Relaxed point defects in Pr3NiTe (P21/m)

Each is one defect in a periodic cell, named by the atoms that it adds and removes. Nearby atoms may have rearranged, and its site needn't be the most stable one. Unless it was free, the lattice is the bulk crystal's, which may come from another functional.

One interstitial H atom (HNi4Pr12Te4), relaxed in r2SCAN+rVV10 with the lattice free:
21
Lattice="0 -8.1984 0 -2.1043 -12.2975 8.6664 -3.9821 24.5951 -17.4516" pbc="T T T"
Pr -3.956 13.324 -15.158
Pr -3.997 17.424 -15.207
Ni -4.667 9.225 -12.336
Ni -4.666 13.324 -12.313
Pr -3.554 5.126 -9.261
Pr -3.521 9.225 -9.236
Te -3.395 3.091 -6.681
Te -3.395 7.161 -6.681
Pr -1.3 1.027 -5.216
Pr -1.303 5.126 -5.185
Pr -4.768 -1.024 -3.621
Pr -4.768 3.078 -3.621
Te -2.702 -3.072 -2.126
Te -2.701 1.027 -2.122
Pr -2.556 -5.129 0.408
Pr -2.556 -1.016 0.408
H -2.268 -7.171 1.441
Ni -1.344 -13.313 3.71
Ni -1.344 -9.228 3.71
Pr -2.17 -13.314 6.383
Pr -2.17 -9.227 6.383
